Relaxed surfaces of P9Ti8 (P63/mmc)

Miller indices refer to the conventional cell with roughly a = 3.5 Å, c = 50.7 Å. A slab's termination, or an adsorbate's site, needn't be the most stable one. Unless it was free, the lattice is the bulk crystal's, which may come from another functional.

A (0001) slab (18 P and 16 Ti atoms), relaxed in r2SCAN:
34
Lattice="3.5013 0 0 -1.7506 3.0322 0 0 0 63.3252" pbc="T T F"
P 0 0 7.343
Ti 0 2.021 8.672
P 1.751 1.011 10.191
Ti 0 0 11.593
P 0 2.021 13.133
Ti 0 0 14.688
P 1.751 1.011 16.053
Ti 0 2.021 17.413
P 0 0 18.971
Ti 0 2.021 20.529
P 1.751 1.011 21.892
Ti 0 0 23.253
P 0 2.021 24.808
Ti 0 0 26.367
P 1.751 1.011 27.742
Ti 0 2.021 29.15
P 0 0 30.598
P 0 0 32.727
Ti 1.751 1.011 34.175
P 0 2.021 35.584
Ti 0 0 36.959
P 1.751 1.011 38.517
Ti 0 0 40.072
P 0 2.021 41.433
Ti 1.751 1.011 42.797
P 0 0 44.354
Ti 1.751 1.011 45.912
P 0 2.021 47.273
Ti 0 0 48.637
P 1.751 1.011 50.192
Ti 0 0 51.732
P 0 2.021 53.134
Ti 1.751 1.011 54.653
P 0 0 55.982

A (10-11) slab (72 P and 64 Ti atoms), relaxed in r2SCAN:
136
Lattice="3.5013 0 0 1.7506 50.844 0 0 0 31.0346" pbc="T T F"
P 3.501 32.124 7.639
P 3.501 43.762 8.307
Ti 1.751 30.612 8.581
Ti 1.751 33.5 8.776
P 3.501 29.021 9.217
Ti 1.751 42.252 9.26
Ti 1.751 45.162 9.41
P 3.501 35.009 9.604
P 3.501 40.656 9.92
P 3.501 12.243 10.234
P 3.501 46.701 10.196
Ti 1.751 27.692 10.344
P 1.751 50.559 10.356
P 1.751 31.925 10.618
Ti 1.751 1.475 10.744
Ti 1.751 36.112 10.889
P 3.501 23.939 11.003
P 3.501 26.049 11
Ti 1.751 39.414 11.081
Ti 1.751 10.728 11.172
P 1.751 43.592 11.27
P 3.501 3.184 11.397
Ti 1.751 13.627 11.359
Ti 1.751 48.008 11.374
Ti 3.501 30.293 11.472
Ti 3.501 33.438 11.642
P 3.501 9.125 11.805
P 3.501 37.716 11.812
Ti 1.751 22.525 11.935
Ti 3.501 41.971 12.129
P 3.501 15.139 12.182
Ti 3.501 45.113 12.294
P 1.751 28.876 12.369
Ti 1.751 4.491 12.628
P 3.501 20.897 12.554
P 3.501 49.163 12.669
P 1.751 0.409 12.818
P 1.751 34.698 12.756
Ti 1.751 7.839 12.918
P 1.751 40.6 13.109
P 1.751 12.052 13.202
Ti 3.501 27.387 13.224
P 1.751 46.394 13.325
Ti 1.751 16.268 13.454
Ti 3.501 1.878 13.632
P 3.501 6.102 13.604
P 3.501 31.731 13.559
Ti 1.751 19.609 13.681
Ti 3.501 36.04 13.797
Ti 3.501 10.41 14.033
P 1.751 23.742 13.962
Ti 3.501 39.142 13.983
P 1.751 25.867 14.13
Ti 3.501 13.577 14.229
P 3.501 43.422 14.228
P 3.501 17.886 14.377
Ti 1.751 30.117 14.454
Ti 3.501 47.614 14.502
P 1.751 3.246 14.61
Ti 1.751 33.213 14.674
Ti 3.501 22.219 14.835
P 1.751 37.529 14.902
P 1.751 9.006 14.958
Ti 1.751 41.839 15.203
P 1.751 14.849 15.32
P 3.501 28.635 15.312
Ti 1.751 44.886 15.321
P 3.501 0.339 15.532
P 1.751 49.059 15.502
Ti 3.501 4.512 15.714
P 1.751 20.762 15.723
P 3.501 34.548 15.715
Ti 3.501 7.558 15.832
P 3.501 11.868 16.132
P 3.501 40.391 16.077
Ti 1.751 27.178 16.2
Ti 3.501 16.184 16.361
P 3.501 46.151 16.425
Ti 1.751 1.783 16.533
Ti 3.501 19.28 16.581
P 1.751 31.512 16.657
P 1.751 5.975 16.806
Ti 1.751 35.82 16.806
P 3.501 23.53 16.904
Ti 1.751 38.987 17.002
Ti 1.751 10.256 17.051
P 3.501 25.655 17.073
Ti 1.751 13.358 17.237
Ti 3.501 29.788 17.354
P 1.751 43.295 17.43
Ti 1.751 47.519 17.403
P 1.751 17.667 17.475
Ti 3.501 33.129 17.58
P 3.501 3.004 17.71
Ti 1.751 22.01 17.811
P 3.501 37.346 17.832
P 3.501 8.797 17.926
Ti 3.501 41.558 18.116
P 3.501 48.989 18.216
P 3.501 14.699 18.279
P 1.751 0.234 18.366
Ti 3.501 44.907 18.407
P 1.751 28.501 18.481
Ti 1.751 4.285 18.741
P 3.501 20.521 18.665
Ti 1.751 7.427 18.906
P 1.751 34.258 18.852
Ti 3.501 26.873 19.099
P 1.751 11.681 19.222
P 1.751 40.272 19.23
Ti 1.751 15.96 19.393
Ti 1.751 19.104 19.562
P 1.751 46.213 19.637
Ti 3.501 1.389 19.661
Ti 3.501 35.77 19.676
P 3.501 5.805 19.765
Ti 3.501 38.67 19.863
Ti 3.501 9.983 19.954
P 1.751 23.348 20.035
P 1.751 25.458 20.031
Ti 3.501 13.285 20.145
Ti 3.501 47.923 20.29
P 3.501 17.473 20.417
Ti 3.501 21.705 20.691
P 1.751 49.683 20.678
P 1.751 2.697 20.839
P 1.751 37.155 20.8
P 1.751 8.741 21.115
P 1.751 14.388 21.431
Ti 3.501 4.235 21.625
Ti 3.501 7.145 21.775
P 1.751 20.376 21.818
Ti 3.501 15.897 22.258
Ti 3.501 18.786 22.453
P 1.751 5.636 22.728
P 1.751 17.273 23.396

A (10-12) slab (72 P and 64 Ti atoms), relaxed in r2SCAN:
136
Lattice="3.5013 0 0 0 51.1145 0 0 0 30.1352" pbc="T T F"
P 0 31.72 7.531
Ti 1.751 30.161 8.395
Ti 1.751 33.037 8.737
P 0 43.315 8.872
P 0 28.541 8.952
P 0 11.85 9.166
Ti 0 47.559 9.533
P 0 34.501 9.642
Ti 1.751 41.743 9.766
P 0 3.043 9.963
Ti 1.751 10.292 10.028
Ti 1.751 27.161 10.015
Ti 1.751 44.633 10.017
P 1.751 48.983 10.238
P 0 40.132 10.315
Ti 1.751 13.173 10.365
P 0 23.384 10.51
P 1.751 31.369 10.494
P 0 8.666 10.59
P 0 25.491 10.597
P 1.751 51.079 10.595
Ti 1.751 35.532 10.987
Ti 1.751 4.061 11.203
P 0 45.923 11.15
P 0 14.631 11.275
Ti 0 29.699 11.268
Ti 1.751 21.935 11.382
Ti 1.751 38.817 11.372
Ti 1.751 7.323 11.642
Ti 0 32.826 11.595
Ti 0 1.243 11.667
P 0 20.289 11.933
P 1.751 42.975 11.854
P 0 37.078 12.001
P 1.751 11.508 12.125
P 1.751 28.242 12.096
P 0 5.604 12.293
Ti 1.751 47.271 12.271
Ti 1.751 15.675 12.612
Ti 0 41.315 12.608
P 1.751 34.018 12.776
Ti 0 9.835 12.878
Ti 0 26.721 12.882
P 1.751 2.504 12.965
Ti 1.751 18.967 13.009
Ti 0 44.426 13.03
Ti 0 12.966 13.235
P 0 31.026 13.425
P 0 48.626 13.437
P 1.751 23.057 13.464
P 1.751 39.869 13.466
P 0 17.225 13.628
P 0 50.739 13.634
P 1.751 8.396 13.727
P 1.751 25.168 13.726
Ti 0 35.294 13.888
P 1.751 45.702 14.146
Ti 0 3.794 14.167
Ti 1.751 29.374 14.24
Ti 0 21.505 14.276
Ti 0 38.368 14.256
P 1.751 14.163 14.404
Ti 0 6.895 14.503
Ti 1.751 32.443 14.619
Ti 1.751 0.891 14.842
P 0 42.645 14.815
P 0 27.859 15.03
P 0 11.165 15.055
P 1.751 20.018 15.105
P 1.751 36.711 15.08
P 1.751 5.231 15.32
Ti 0 46.986 15.293
Ti 0 15.434 15.516
Ti 1.751 40.981 15.632
P 0 33.714 15.732
Ti 1.751 9.509 15.879
Ti 0 18.502 15.895
Ti 1.751 26.372 15.859
P 0 2.174 15.99
Ti 1.751 44.083 15.969
Ti 1.751 12.583 16.247
P 0 22.709 16.409
P 0 39.481 16.408
P 1.751 30.651 16.507
P 1.751 48.252 16.501
P 0 8.008 16.669
P 1.751 16.851 16.71
P 0 24.82 16.671
P 1.751 50.365 16.698
Ti 1.751 34.911 16.9
Ti 1.751 3.451 17.105
Ti 0 28.91 17.126
P 0 45.373 17.171
Ti 1.751 21.156 17.253
Ti 1.751 38.041 17.258
P 0 13.858 17.359
Ti 1.751 6.561 17.527
Ti 0 32.202 17.523
P 1.751 42.272 17.842
Ti 0 0.606 17.864
P 0 19.634 18.039
P 0 36.369 18.011
P 1.751 10.798 18.134
P 1.751 27.588 18.203
P 0 4.902 18.282
Ti 1.751 15.051 18.541
Ti 0 40.554 18.493
Ti 1.751 46.634 18.468
Ti 0 9.059 18.763
Ti 0 25.942 18.753
Ti 1.751 18.177 18.867
P 1.751 33.245 18.86
Ti 0 43.816 18.932
P 1.751 1.954 18.985
Ti 0 12.344 19.148
P 1.751 22.386 19.539
P 1.751 39.211 19.546
P 0 47.912 19.54
P 0 16.508 19.641
P 1.751 24.493 19.625
P 1.751 7.744 19.82
Ti 0 34.704 19.771
P 0 50.009 19.898
Ti 0 3.244 20.118
Ti 0 20.716 20.12
Ti 0 37.584 20.107
P 1.751 44.833 20.172
Ti 0 6.133 20.369
P 1.751 13.376 20.493
Ti 1.751 0.318 20.602
P 1.751 36.026 20.969
P 1.751 19.335 21.183
P 1.751 4.562 21.264
Ti 0 14.84 21.398
Ti 0 17.716 21.74
P 1.751 16.157 22.604

A (10-13) slab (72 P and 64 Ti atoms), relaxed in r2SCAN:
136
Lattice="3.5013 0 0 1.7506 51.5623 0 0 0 29.1952" pbc="T T F"
P 3.501 31.251 7.452
P 3.501 11.234 8.162
Ti 1.751 29.654 8.243
P 3.501 2.267 8.494
P 3.501 28.008 8.723
Ti 1.751 32.514 8.713
Ti 1.751 9.636 8.947
P 3.501 42.822 9.265
P 3.501 7.985 9.427
Ti 1.751 12.498 9.42
P 3.501 50.194 9.527
Ti 1.751 26.576 9.718
P 3.501 33.941 9.678
Ti 1.751 3.294 9.752
P 3.501 22.773 10.034
Ti 3.501 0.386 10.113
Ti 1.751 41.205 10.056
P 3.501 24.876 10.217
Ti 3.501 47.851 10.289
Ti 1.751 6.588 10.404
P 3.501 13.918 10.391
P 1.751 30.769 10.394
Ti 1.751 44.096 10.478
P 3.501 39.567 10.564
Ti 1.751 21.277 10.83
P 3.501 4.827 10.944
P 1.751 10.75 11.1
Ti 3.501 29.061 11.089
Ti 1.751 34.923 11.062
P 3.501 19.598 11.297
P 1.751 1.711 11.459
P 3.501 45.575 11.466
Ti 3.501 32.18 11.556
Ti 1.751 38.209 11.583
P 1.751 48.609 11.657
Ti 3.501 9.038 11.771
Ti 1.751 14.912 11.767
P 1.751 27.562 11.846
P 3.501 36.438 12.133
P 1.751 42.36 12.178
P 1.751 50.64 12.202
Ti 3.501 12.162 12.273
Ti 1.751 18.212 12.301
P 1.751 7.548 12.549
Ti 3.501 25.999 12.558
Ti 3.501 2.992 12.745
P 3.501 16.433 12.837
P 1.751 33.331 12.782
Ti 3.501 40.663 12.904
P 1.751 22.3 12.962
Ti 1.751 46.597 12.957
Ti 3.501 6.01 13.263
P 1.751 24.401 13.32
P 3.501 30.294 13.3
Ti 3.501 43.766 13.337
Ti 1.751 0.229 13.419
P 1.751 13.317 13.486
Ti 3.501 20.702 13.692
P 1.751 39.184 13.716
Ti 3.501 34.567 13.944
P 1.751 4.313 14.033
P 3.501 10.272 14.005
Ti 1.751 28.602 14.038
P 3.501 47.867 14.29
P 1.751 19.168 14.442
Ti 3.501 37.641 14.442
Ti 1.751 31.666 14.547
P 3.501 1.397 14.594
Ti 3.501 14.547 14.648
P 1.751 44.816 14.601
Ti 1.751 8.572 14.753
P 3.501 27.044 14.753
P 3.501 49.908 14.906
Ti 3.501 17.611 15.158
P 1.751 35.941 15.19
P 3.501 41.9 15.162
Ti 1.751 11.646 15.251
P 3.501 7.029 15.479
Ti 1.751 25.511 15.503
P 3.501 32.896 15.709
Ti 3.501 45.984 15.776
Ti 1.751 2.446 15.858
P 1.751 15.918 15.895
P 3.501 21.812 15.875
Ti 1.751 40.202 15.932
P 3.501 23.913 16.233
Ti 1.751 51.178 16.238
Ti 1.751 5.55 16.291
P 3.501 12.882 16.414
P 1.751 29.78 16.359
Ti 1.751 43.221 16.45
Ti 1.751 20.214 16.638
P 3.501 38.665 16.646
Ti 3.501 28.001 16.894
Ti 1.751 34.051 16.922
P 3.501 3.853 17.017
P 1.751 47.136 16.993
P 1.751 9.775 17.063
P 3.501 18.651 17.349
Ti 3.501 31.301 17.428
Ti 1.751 37.175 17.424
P 1.751 49.166 17.539
Ti 3.501 8.004 17.612
Ti 1.751 14.032 17.639
P 1.751 0.638 17.729
P 3.501 44.502 17.737
P 1.751 26.614 17.898
Ti 3.501 11.29 18.133
Ti 1.751 17.152 18.106
P 3.501 35.463 18.095
P 1.751 41.386 18.251
Ti 3.501 24.936 18.365
P 1.751 6.646 18.632
Ti 3.501 2.116 18.717
P 3.501 15.444 18.801
P 1.751 32.295 18.805
Ti 3.501 39.625 18.791
Ti 3.501 49.924 18.906
P 1.751 21.337 18.978
Ti 3.501 5.008 19.139
Ti 1.751 45.826 19.082
P 1.751 23.44 19.161
Ti 3.501 42.919 19.443
P 1.751 12.272 19.517
Ti 3.501 19.637 19.477
P 3.501 47.581 19.668
Ti 3.501 33.715 19.775
P 1.751 38.228 19.768
P 1.751 3.391 19.931
Ti 3.501 36.576 20.248
Ti 3.501 13.699 20.482
P 1.751 18.205 20.472
P 1.751 43.946 20.702
Ti 3.501 16.559 20.952
P 1.751 34.979 21.033
P 1.751 14.962 21.743

A (0001) slab (72 P and 64 Ti atoms), relaxed in r2SCAN with the first 116 atoms held:
136
Lattice="3.5013 0 0 0 12.1288 0 0 0 65.4535" pbc="T T F"
Ti 0 0 11.581
Ti 1.751 3.032 11.581
Ti 0 6.064 11.581
Ti 1.751 9.097 11.581
P 0 2.021 13.138
P 1.751 5.054 13.138
P 0 8.086 13.138
P 1.751 11.118 13.138
Ti 0 0 14.694
Ti 1.751 3.032 14.694
Ti 0 6.064 14.694
Ti 1.751 9.097 14.694
P 1.751 1.011 16.054
P 0 4.043 16.054
P 1.751 7.075 16.054
P 0 10.107 16.054
Ti 0 2.021 17.416
Ti 1.751 5.054 17.416
Ti 0 8.086 17.416
Ti 1.751 11.118 17.416
P 0 0 18.974
P 1.751 3.032 18.974
P 0 6.064 18.974
P 1.751 9.097 18.974
Ti 0 2.021 20.533
Ti 1.751 5.054 20.533
Ti 0 8.086 20.533
Ti 1.751 11.118 20.533
P 1.751 1.011 21.895
P 0 4.043 21.895
P 1.751 7.075 21.895
P 0 10.107 21.895
Ti 0 0 23.254
Ti 1.751 3.032 23.254
Ti 0 6.064 23.254
Ti 1.751 9.097 23.254
P 0 2.021 24.81
P 1.751 5.054 24.81
P 0 8.086 24.81
P 1.751 11.118 24.81
Ti 0 0 26.367
Ti 1.751 3.032 26.367
Ti 0 6.064 26.367
Ti 1.751 9.097 26.367
P 1.751 1.011 27.742
P 0 4.043 27.742
P 1.751 7.075 27.742
P 0 10.107 27.742
Ti 0 2.021 29.15
Ti 1.751 5.054 29.15
Ti 0 8.086 29.15
Ti 1.751 11.118 29.15
P 0 0 30.598
P 1.751 3.032 30.598
P 0 6.064 30.598
P 1.751 9.097 30.598
P 0 0 32.727
P 1.751 3.032 32.727
P 0 6.064 32.727
P 1.751 9.097 32.727
Ti 1.751 1.011 34.175
Ti 0 4.043 34.175
Ti 1.751 7.075 34.175
Ti 0 10.107 34.175
P 0 2.021 35.583
P 1.751 5.054 35.583
P 0 8.086 35.583
P 1.751 11.118 35.583
Ti 0 0 36.958
Ti 1.751 3.032 36.958
Ti 0 6.064 36.958
Ti 1.751 9.097 36.958
P 1.751 1.011 38.515
P 0 4.043 38.515
P 1.751 7.075 38.515
P 0 10.107 38.515
Ti 0 0 40.071
Ti 1.751 3.032 40.071
Ti 0 6.064 40.071
Ti 1.751 9.097 40.071
P 0 2.021 41.431
P 1.751 5.054 41.431
P 0 8.086 41.431
P 1.751 11.118 41.431
Ti 1.751 1.011 42.793
Ti 0 4.043 42.793
Ti 1.751 7.075 42.793
Ti 0 10.107 42.793
P 0 0 44.351
P 1.751 3.032 44.351
P 0 6.064 44.351
P 1.751 9.097 44.351
Ti 1.751 1.011 45.909
Ti 0 4.043 45.909
Ti 1.751 7.075 45.909
Ti 0 10.107 45.909
P 0 2.021 47.271
P 1.751 5.054 47.271
P 0 8.086 47.271
P 1.751 11.118 47.271
Ti 0 0 48.631
Ti 1.751 3.032 48.631
Ti 0 6.064 48.631
Ti 1.751 9.097 48.631
P 1.751 1.011 50.187
P 0 4.043 50.187
P 1.751 7.075 50.187
P 0 10.107 50.187
Ti 0 0 51.744
Ti 1.751 3.032 51.744
Ti 0 6.064 51.744
Ti 1.751 9.097 51.744
P 0 2.021 53.119
P 1.751 5.054 53.119
P 0 8.086 53.119
P 1.751 11.118 53.119
P 0 0.205 7.317
P 0 6.037 7.337
P 1.751 9.171 7.293
Ti 0 8.134 8.608
Ti 1.751 11.167 8.643
Ti 1.751 5.21 8.766
Ti 0 1.876 8.944
P 0 4.038 10.123
P 1.751 0.987 10.239
P 1.751 7.111 10.173
P 0 10.115 10.151
Ti 1.751 1.049 54.425
Ti 0 4.044 54.578
Ti 1.751 7.059 54.635
Ti 0 10.05 54.61
P 0 6.036 55.965
P 1.751 9.079 55.984
P 1.751 3.06 56.053
P 0 12.111 56.109
P 1.751 1.126 57.047

A (0001) slab (18 P and 16 Ti atoms), relaxed in RPBE:
34
Lattice="3.5279 0 0 -1.764 3.0553 0 0 0 63.7873" pbc="T T F"
P 0 0 7.335
Ti 1.764 1.018 8.684
P 0 2.037 10.207
Ti 0 0 11.625
P 1.764 1.018 13.178
Ti 0 0 14.75
P 0 2.037 16.126
Ti 1.764 1.018 17.499
P 0 0 19.073
Ti 1.764 1.018 20.647
P 0 2.037 22.023
Ti 0 0 23.396
P 1.764 1.018 24.968
Ti 0 0 26.542
P 0 2.037 27.932
Ti 1.764 1.018 29.35
P 0 0 30.818
P 0 0 32.969
Ti 0 2.037 34.437
P 1.764 1.018 35.855
Ti 0 0 37.246
P 0 2.037 38.819
Ti 0 0 40.391
P 1.764 1.018 41.765
Ti 0 2.037 43.14
P 0 0 44.714
Ti 0 2.037 46.288
P 1.764 1.018 47.661
Ti 0 0 49.037
P 0 2.037 50.609
Ti 0 0 52.163
P 1.764 1.018 53.58
Ti 0 2.037 55.103
P 0 0 56.452

A (0001) slab with CO added as an adsorbate (1 C, 1 O, 54 P and 48 Ti atoms), relaxed in RPBE with the first 51 atoms held:
104
Lattice="0 6.1106 0 -5.2919 3.0553 0 0 0 63.7873" pbc="T T F"
P 0 0 6.085
P -1.764 3.055 6.085
P -3.528 6.111 6.085
Ti -1.764 1.018 7.434
Ti -3.528 4.074 7.434
Ti 0 4.074 7.434
P -3.528 2.037 8.957
P 0 2.037 8.957
P -1.764 5.092 8.957
Ti 0 0 10.375
Ti -1.764 3.055 10.375
Ti -3.528 6.111 10.375
P -1.764 1.018 11.928
P -3.528 4.074 11.928
P 0 4.074 11.928
Ti 0 0 13.5
Ti -1.764 3.055 13.5
Ti -3.528 6.111 13.5
P -3.528 2.037 14.876
P 0 2.037 14.876
P -1.764 5.092 14.876
Ti -1.764 1.018 16.249
Ti -3.528 4.074 16.249
Ti 0 4.074 16.249
P 0 0 17.823
P -1.764 3.055 17.823
P -3.528 6.111 17.823
Ti -1.764 1.018 19.397
Ti -3.528 4.074 19.397
Ti 0 4.074 19.397
P -3.528 2.037 20.773
P 0 2.037 20.773
P -1.764 5.092 20.773
Ti 0 0 22.146
Ti -1.764 3.055 22.146
Ti -3.528 6.111 22.146
P -1.764 1.018 23.718
P -3.528 4.074 23.718
P 0 4.074 23.718
Ti 0 0 25.292
Ti -1.764 3.055 25.292
Ti -3.528 6.111 25.292
P -3.528 2.037 26.682
P 0 2.037 26.682
P -1.764 5.092 26.682
Ti -1.764 1.018 28.1
Ti -3.528 4.074 28.1
Ti 0 4.074 28.1
P 0 0 29.568
P -1.764 3.055 29.568
P -3.528 6.111 29.568
P -1.765 3.055 31.718
P -3.529 6.11 31.718
P -0.001 6.11 31.718
Ti -3.529 2.037 33.186
Ti -0.001 2.037 33.186
Ti -1.765 5.092 33.186
P -1.765 1.018 34.602
P -3.529 4.074 34.602
P -0.001 4.074 34.602
Ti -1.765 3.055 35.992
Ti -3.529 6.11 35.992
Ti -0.001 6.11 35.991
P -0.001 2.036 37.564
P -1.765 5.092 37.564
P -3.528 8.147 37.564
Ti -1.764 3.054 39.137
Ti -3.528 6.11 39.137
Ti 0 6.11 39.137
P -3.528 4.073 40.509
P 0 4.073 40.509
P -1.764 7.128 40.509
Ti 0 2.036 41.884
Ti -1.765 5.091 41.884
Ti -3.528 8.146 41.884
P -1.764 3.054 43.456
P -3.528 6.109 43.456
P 0 6.109 43.457
Ti 0 2.037 45.03
Ti -1.766 5.09 45.03
Ti -3.527 8.145 45.03
P -3.529 4.072 46.404
P 0 4.073 46.404
P -1.764 7.127 46.404
Ti -1.765 3.054 47.775
Ti -3.529 6.109 47.775
Ti -0.001 6.109 47.774
P -0.001 2.041 49.351
P -1.77 5.088 49.351
P -3.524 8.143 49.351
Ti -1.765 3.054 50.904
Ti -3.529 6.109 50.904
Ti -0.001 6.109 50.929
P -3.561 4.054 52.323
P -0.001 4.109 52.322
P -1.733 7.109 52.323
Ti -0.001 2.161 53.773
Ti -1.873 5.028 53.773
Ti -3.422 8.084 53.774
P -1.765 3.054 55.22
P -3.529 6.109 55.22
P -0.002 6.11 55.174
C -5.285 9.152 56.862
O -5.278 9.142 58.024

A (0001) slab with CO added as an adsorbate (1 C, 1 O, 54 P and 48 Ti atoms), relaxed in RPBE with the first 51 atoms held:
104
Lattice="0 6.1106 0 -5.2919 3.0553 0 0 0 63.7873" pbc="T T F"
P 0 0 6.085
P -1.764 3.055 6.085
P -3.528 6.111 6.085
Ti -1.764 1.018 7.434
Ti -3.528 4.074 7.434
Ti 0 4.074 7.434
P -3.528 2.037 8.957
P 0 2.037 8.957
P -1.764 5.092 8.957
Ti 0 0 10.375
Ti -1.764 3.055 10.375
Ti -3.528 6.111 10.375
P -1.764 1.018 11.928
P -3.528 4.074 11.928
P 0 4.074 11.928
Ti 0 0 13.5
Ti -1.764 3.055 13.5
Ti -3.528 6.111 13.5
P -3.528 2.037 14.876
P 0 2.037 14.876
P -1.764 5.092 14.876
Ti -1.764 1.018 16.249
Ti -3.528 4.074 16.249
Ti 0 4.074 16.249
P 0 0 17.823
P -1.764 3.055 17.823
P -3.528 6.111 17.823
Ti -1.764 1.018 19.397
Ti -3.528 4.074 19.397
Ti 0 4.074 19.397
P -3.528 2.037 20.773
P 0 2.037 20.773
P -1.764 5.092 20.773
Ti 0 0 22.146
Ti -1.764 3.055 22.146
Ti -3.528 6.111 22.146
P -1.764 1.018 23.718
P -3.528 4.074 23.718
P 0 4.074 23.718
Ti 0 0 25.292
Ti -1.764 3.055 25.292
Ti -3.528 6.111 25.292
P -3.528 2.037 26.682
P 0 2.037 26.682
P -1.764 5.092 26.682
Ti -1.764 1.018 28.1
Ti -3.528 4.074 28.1
Ti 0 4.074 28.1
P 0 0 29.568
P -1.764 3.055 29.568
P -3.528 6.111 29.568
P -5.29 3.056 31.718
P -1.762 3.056 31.718
P -3.526 6.111 31.718
Ti -3.525 2.038 33.186
Ti -5.289 5.093 33.186
Ti -1.761 5.093 33.186
P -1.761 1.019 34.601
P -3.525 4.075 34.602
P -5.289 7.13 34.601
Ti -5.289 3.056 35.991
Ti -1.761 3.057 35.991
Ti -3.525 6.112 35.991
P -3.525 2.038 37.563
P -5.288 5.093 37.563
P -1.761 5.093 37.563
Ti -5.288 3.057 39.136
Ti -1.76 3.057 39.136
Ti -3.524 6.112 39.136
P -1.76 1.02 40.507
P -3.524 4.075 40.507
P -5.288 7.13 40.507
Ti -3.524 2.039 41.881
Ti -5.288 5.094 41.881
Ti -1.76 5.094 41.881
P -5.287 3.057 43.454
P -1.76 3.057 43.454
P -3.524 6.112 43.454
Ti -3.523 2.039 45.028
Ti -5.287 5.094 45.028
Ti -1.758 5.095 45.028
P -1.76 1.019 46.399
P -3.521 4.077 46.401
P -5.289 7.132 46.399
Ti -1.758 3.049 47.772
Ti -5.283 3.06 47.773
Ti -3.53 6.118 47.772
P -3.523 2.037 49.348
P -5.289 5.096 49.348
P -1.758 5.095 49.333
Ti -1.774 3.083 50.917
Ti -3.509 6.088 50.917
Ti -0.004 6.108 50.915
P -1.753 1.067 52.279
P -3.564 4.053 52.326
P -5.243 7.113 52.279
Ti -1.725 5.114 53.538
Ti -0.004 2.073 53.793
Ti -3.499 8.125 53.793
P -5.29 3.056 55.146
P -1.815 3.206 55.302
P -3.422 5.99 55.302
C -1.94 4.99 55.727
O -0.909 5.585 56.506
